Relaxed structures: Cmcm HfGe2(021) on Fm-3m TaN(100)

3 cells of HfGe2(021) on 10 of TaN(100), with [11-2] along [010]; the film is strained by +3.2% and −1.5% in the plane and −0.1% along its normal. The learned potential PET-MAD placed the film on the substrate, for up to three pairs of terminations. DFT then relaxed up to 6 Å on each side of the interface, with the rest of the substrate held and the rest of the film rigid, and the same atoms of each slab alone.

The interface (48 Ge, 24 Hf, 60 N and 60 Ta atoms), relaxed in r2SCAN+rVV10:
192
Lattice="-6.2063 6.2063 0 -9.3095 -6.2063 0 0 0 40.32" pbc="T T F"
N -9.587 -3.204 7.226
N -6.484 -3.204 7.226
N -12.69 -0.101 7.226
N -9.587 -0.101 7.226
N -6.484 -0.101 7.226
N -3.381 -0.101 7.226
N -0.277 -0.101 7.226
N -9.587 3.003 7.226
N -6.484 3.003 7.226
N -3.381 3.003 7.226
Ta -8.037 -4.759 7.587
Ta -11.14 -1.655 7.587
Ta -8.037 -1.655 7.587
Ta -4.934 -1.656 7.587
Ta -11.14 1.448 7.587
Ta -8.037 1.448 7.587
Ta -4.934 1.448 7.587
Ta -1.831 1.448 7.587
Ta -8.037 4.551 7.587
Ta -4.934 4.551 7.587
Ta -9.547 -3.182 9.513
Ta -6.444 -3.182 9.513
Ta -12.65 -0.079 9.513
Ta -9.547 -0.079 9.513
Ta -6.444 -0.078 9.513
Ta -3.341 -0.078 9.513
Ta -0.238 -0.079 9.513
Ta -9.547 3.025 9.513
Ta -6.444 3.025 9.513
Ta -3.341 3.025 9.513
N -7.995 -4.73 9.764
N -11.098 -1.627 9.764
N -7.995 -1.627 9.764
N -4.892 -1.627 9.764
N -11.098 1.476 9.764
N -7.995 1.476 9.764
N -4.892 1.476 9.764
N -1.789 1.476 9.764
N -7.995 4.58 9.764
N -4.892 4.58 9.764
N -9.61 -3.196 11.767
N -6.507 -3.196 11.767
N -12.714 -0.093 11.767
N -9.61 -0.093 11.767
N -6.507 -0.093 11.767
N -3.404 -0.093 11.767
N -0.301 -0.093 11.767
N -9.61 3.011 11.767
N -6.507 3.011 11.767
N -3.404 3.011 11.767
Ta -8.05 -4.745 11.979
Ta -11.154 -1.641 11.979
Ta -8.05 -1.641 11.979
Ta -4.947 -1.641 11.979
Ta -11.154 1.462 11.979
Ta -8.05 1.462 11.979
Ta -4.947 1.462 11.979
Ta -1.844 1.462 11.979
Ta -8.05 4.565 11.979
Ta -4.947 4.565 11.979
Ta -6.314 -3.174 13.991
Ta -9.582 -2.981 14.033
Ta -9.576 -0.177 13.996
Ta -12.914 -0.147 13.989
Ta -6.593 -0.036 13.951
Ta -3.444 2.848 14.024
Ta -9.729 2.963 13.999
Ta -6.594 2.997 13.962
Ta -6.353 6.089 13.99
N -8.048 -4.569 14.087
N -11.339 -1.642 14.093
N -4.893 -1.458 14.093
Ta -3.363 0.098 14.061
N -11.22 1.247 14.134
N -1.629 1.518 14.055
N -8.118 4.615 14.089
N -7.899 -1.673 14.217
N -8.134 1.449 14.311
N -5.103 1.451 14.261
N -4.986 4.376 14.291
Ta -8.021 -4.842 16.236
N -9.632 -3.323 16.182
N -6.594 -3.209 16.192
Ta -4.958 -1.837 16.214
Ta -11.015 -1.639 16.206
N -12.643 -0.112 16.236
N -6.499 -0.135 16.235
N -9.682 -0.02 16.236
N -0.333 -0.004 16.21
Ta -2.004 1.439 16.173
N -9.426 3.037 16.154
Ta -7.909 4.603 16.25
N -3.42 -0.233 16.251
Ta -11.12 1.611 16.289
N -6.537 2.921 16.346
N -3.389 3.105 16.283
Ta -8.163 -1.644 16.411
Ta -4.883 1.422 16.489
Ta -4.992 4.578 16.513
Ta -8.116 1.351 16.58
N -7.999 -4.624 18.334
N -5.027 -1.721 18.317
N -1.769 1.416 18.275
N -8.186 4.554 18.262
Ta -9.54 -3.058 18.378
N -11.213 -1.713 18.377
N -11.271 1.427 18.378
Ta -9.75 2.925 18.359
N -7.846 -1.729 18.512
Ta -12.712 -0.152 18.475
Ta -6.444 -0.094 18.51
Ta -3.516 0.033 18.455
Ta -3.445 2.783 18.527
Ta -6.365 6.056 18.464
Ta -9.57 -0.227 18.601
Ta -6.423 3.241 18.568
N -5.135 1.53 18.71
N -8.022 1.558 18.784
N -4.761 4.483 18.82
Ta -6.504 -3.215 19.178
Ge -7.373 4.731 20.716
Ge -13.475 0.778 20.81
Ge -10.494 2.845 20.834
Hf -7.983 1.701 20.91
Ge -9.272 -2.469 20.98
Ge -6.068 -0.512 21.049
Ge -3.055 1.669 20.988
Hf -4.596 4.157 21.641
Hf -10.776 0.005 21.753
Hf -9.714 -5.152 22.029
Hf -6.632 -3.078 22.107
Hf -3.491 -0.933 22.094
Ge -5.143 1.468 22.503
Ge -11.267 -2.726 22.559
Ge -8.147 -0.683 22.562
Ge -9.927 2.251 23.116
Ge -6.935 4.314 23.09
Ge -13.115 0.167 23.16
Ge -8.315 -3.924 24.01
Ge -5.142 -1.843 24.035
Ge -2.037 0.247 24.002
Ge -10.18 -0.969 24.327
Ge -7.095 1.136 24.33
Ge -3.992 3.195 24.308
Hf -14.809 -0.659 25.095
Hf -11.681 1.414 25.085
Hf -8.582 3.496 25.091
Hf -10.679 -3.614 25.332
Hf -7.559 -1.544 25.315
Hf -4.47 0.539 25.292
Ge -12.176 -1.277 26.035
Ge -9.073 0.792 26.035
Ge -5.97 2.861 26.035
Ge -7.881 -4.55 26.427
Ge -4.778 -2.481 26.427
Ge -1.675 -0.412 26.427
Ge -9.187 -2.464 27.318
Ge -6.084 -0.395 27.318
Ge -2.981 1.674 27.318
Ge -11.093 0.476 27.709
Ge -7.99 2.545 27.709
Ge -4.887 4.614 27.709
Hf -9.511 -5.455 28.397
Hf -6.408 -3.387 28.397
Hf -3.305 -1.318 28.397
Hf -11.575 -2.216 28.631
Hf -8.472 -0.147 28.631
Hf -5.369 1.922 28.631
Ge -13.105 0.153 29.373
Ge -10.002 2.222 29.373
Ge -6.899 4.291 29.373
Ge -8.732 -3.223 29.805
Ge -5.629 -1.155 29.805
Ge -2.526 0.914 29.805
Ge -10.038 -1.154 30.644
Ge -6.935 0.915 30.644
Ge -3.832 2.984 30.644
Ge -15.165 -0.115 31.231
Ge -12.062 1.954 31.231
Ge -8.959 4.023 31.231
Hf -10.492 -3.914 31.758
Hf -7.389 -1.845 31.758
Hf -4.286 0.224 31.758
Hf -12.483 -0.81 31.908
Hf -9.38 1.258 31.908
Hf -6.277 3.327 31.908
Ge -7.81 -4.69 32.858
Ge -4.707 -2.622 32.858
Ge -1.604 -0.553 32.858
Ge -9.923 -1.324 33.118
Ge -6.82 0.744 33.118
Ge -3.717 2.813 33.118

The slab of Fm-3m TaN(100) alone (60 N and 60 Ta atoms), relaxed in r2SCAN+rVV10:
120
Lattice="-6.2063 6.2063 0 -9.3095 -6.2063 0 0 0 25.6" pbc="T T F"
N -9.587 -3.204 7.036
N -6.484 -3.204 7.036
N -12.69 -0.101 7.036
N -9.587 -0.101 7.036
N -6.484 -0.101 7.036
N -3.381 -0.101 7.036
N -0.277 -0.101 7.036
N -9.587 3.003 7.036
N -6.484 3.003 7.036
N -3.381 3.003 7.036
Ta -8.037 -4.759 7.397
Ta -11.14 -1.655 7.397
Ta -8.037 -1.655 7.397
Ta -4.934 -1.656 7.397
Ta -11.14 1.448 7.397
Ta -8.037 1.448 7.397
Ta -4.934 1.448 7.397
Ta -1.831 1.448 7.397
Ta -8.037 4.551 7.397
Ta -4.934 4.551 7.397
Ta -9.547 -3.182 9.322
Ta -6.444 -3.182 9.322
Ta -12.65 -0.079 9.322
Ta -9.547 -0.079 9.322
Ta -6.444 -0.078 9.322
Ta -3.341 -0.078 9.322
Ta -0.238 -0.079 9.322
Ta -9.547 3.025 9.322
Ta -6.444 3.025 9.322
Ta -3.341 3.025 9.322
N -7.995 -4.73 9.573
N -11.098 -1.627 9.573
N -7.995 -1.627 9.573
N -4.892 -1.627 9.573
N -11.098 1.476 9.573
N -7.995 1.476 9.573
N -4.892 1.476 9.573
N -1.789 1.476 9.573
N -7.995 4.58 9.573
N -4.892 4.58 9.573
N -9.61 -3.196 11.577
N -6.507 -3.196 11.577
N -12.714 -0.093 11.577
N -9.61 -0.093 11.577
N -6.507 -0.093 11.577
N -3.404 -0.093 11.577
N -0.301 -0.093 11.577
N -9.61 3.011 11.577
N -6.507 3.011 11.577
N -3.404 3.011 11.577
Ta -8.05 -4.745 11.788
Ta -11.154 -1.641 11.788
Ta -8.05 -1.641 11.788
Ta -4.947 -1.641 11.788
Ta -11.154 1.462 11.788
Ta -8.05 1.462 11.788
Ta -4.947 1.462 11.788
Ta -1.844 1.462 11.788
Ta -8.05 4.565 11.788
Ta -4.947 4.565 11.788
Ta -6.153 -3.325 13.749
Ta -9.256 -0.221 13.749
Ta -6.15 -0.223 13.749
Ta -9.253 2.88 13.749
Ta -3.045 2.885 13.749
Ta -6.148 5.988 13.749
Ta -9.257 -3.334 13.75
Ta -12.36 -0.231 13.75
Ta -3.05 -0.223 13.75
Ta -6.153 2.88 13.75
N -7.713 -4.872 14.04
N -10.817 -1.769 14.04
N -7.722 -1.767 14.036
N -4.613 -1.771 14.038
N -10.825 1.336 14.036
N -7.716 1.332 14.038
N -4.615 1.338 14.037
N -1.514 1.333 14.041
N -7.718 4.442 14.037
N -4.617 4.436 14.041
N -9.34 -3.276 16.024
N -6.242 -3.275 16.02
N -12.443 -0.173 16.023
N -9.345 -0.172 16.02
N -6.235 -0.174 16.02
N -3.137 -0.175 16.023
N -9.338 2.929 16.02
N -6.24 2.928 16.023
N -3.132 2.928 16.022
N -6.235 6.032 16.022
Ta -7.792 -4.835 16.242
Ta -10.895 -1.732 16.242
Ta -7.793 -1.729 16.24
Ta -4.692 -1.737 16.242
Ta -10.897 1.373 16.24
Ta -7.795 1.366 16.242
Ta -4.689 1.371 16.241
Ta -1.586 1.368 16.244
Ta -7.792 4.475 16.241
Ta -4.689 4.471 16.244
Ta -9.244 -3.397 18.163
Ta -6.138 -3.391 18.162
Ta -12.347 -0.294 18.163
Ta -9.241 -0.288 18.162
Ta -6.138 -0.285 18.161
Ta -3.033 -0.285 18.163
Ta -9.24 2.818 18.161
Ta -6.136 2.818 18.163
Ta -3.033 2.816 18.163
Ta -6.136 5.918 18.163
N -7.701 -4.934 18.561
N -10.804 -1.831 18.561
N -7.703 -1.83 18.557
N -4.599 -1.827 18.56
N -10.806 1.273 18.557
N -7.702 1.276 18.56
N -4.599 1.274 18.56
N -1.495 1.273 18.567
N -7.702 4.377 18.56
N -4.598 4.376 18.567

The strained slab of Cmcm HfGe2(021) alone (48 Ge and 24 Hf atoms), relaxed in r2SCAN+rVV10:
72
Lattice="-6.2063 6.2063 0 -9.3095 -6.2063 0 0 0 25.6" pbc="T T F"
Ge -13.439 0.519 6.591
Ge -10.336 2.588 6.591
Ge -7.233 4.657 6.591
Ge -9.353 -2.323 6.829
Ge -6.249 -0.254 6.829
Ge -3.146 1.815 6.829
Hf -10.876 -0.014 7.758
Hf -7.773 2.055 7.758
Hf -4.67 4.124 7.758
Hf -9.741 -5.188 7.905
Hf -6.637 -3.119 7.905
Hf -3.534 -1.05 7.905
Ge -11.293 -2.753 8.467
Ge -8.189 -0.684 8.467
Ge -5.086 1.385 8.467
Ge -13.311 0.334 9.028
Ge -10.207 2.402 9.029
Ge -7.104 4.471 9.028
Ge -8.402 -3.818 9.85
Ge -5.299 -1.749 9.85
Ge -2.196 0.319 9.85
Ge -10.257 -0.96 10.296
Ge -7.153 1.109 10.295
Ge -4.05 3.178 10.295
Hf -11.783 1.4 11.03
Hf -8.68 3.469 11.03
Hf -5.577 5.538 11.03
Hf -10.738 -3.639 11.278
Hf -7.634 -1.57 11.278
Hf -4.531 0.499 11.278
Ge -12.255 -1.292 11.965
Ge -9.152 0.776 11.965
Ge -6.049 2.845 11.965
Ge -7.96 -4.566 12.356
Ge -4.857 -2.497 12.356
Ge -1.754 -0.428 12.356
Ge -9.266 -2.479 13.247
Ge -6.163 -0.41 13.247
Ge -3.059 1.658 13.247
Ge -11.172 0.461 13.639
Ge -8.069 2.529 13.639
Ge -4.965 4.598 13.639
Hf -9.59 -5.471 14.326
Hf -6.487 -3.402 14.326
Hf -3.384 -1.333 14.326
Hf -11.654 -2.231 14.56
Hf -8.551 -0.163 14.56
Hf -5.447 1.906 14.56
Ge -13.184 0.138 15.303
Ge -10.081 2.207 15.303
Ge -6.978 4.275 15.303
Ge -8.811 -3.239 15.734
Ge -5.708 -1.17 15.734
Ge -2.605 0.899 15.734
Ge -10.117 -1.17 16.573
Ge -7.014 0.899 16.573
Ge -3.911 2.968 16.573
Ge -15.244 -0.131 17.161
Ge -12.141 1.938 17.161
Ge -9.038 4.007 17.161
Hf -10.571 -3.929 17.688
Hf -7.468 -1.861 17.688
Hf -4.365 0.208 17.688
Hf -12.562 -0.826 17.838
Hf -9.459 1.243 17.838
Hf -6.356 3.312 17.838
Ge -7.889 -4.706 18.787
Ge -4.786 -2.637 18.787
Ge -1.683 -0.569 18.787
Ge -10.002 -1.34 19.047
Ge -6.899 0.729 19.047
Ge -3.796 2.798 19.047
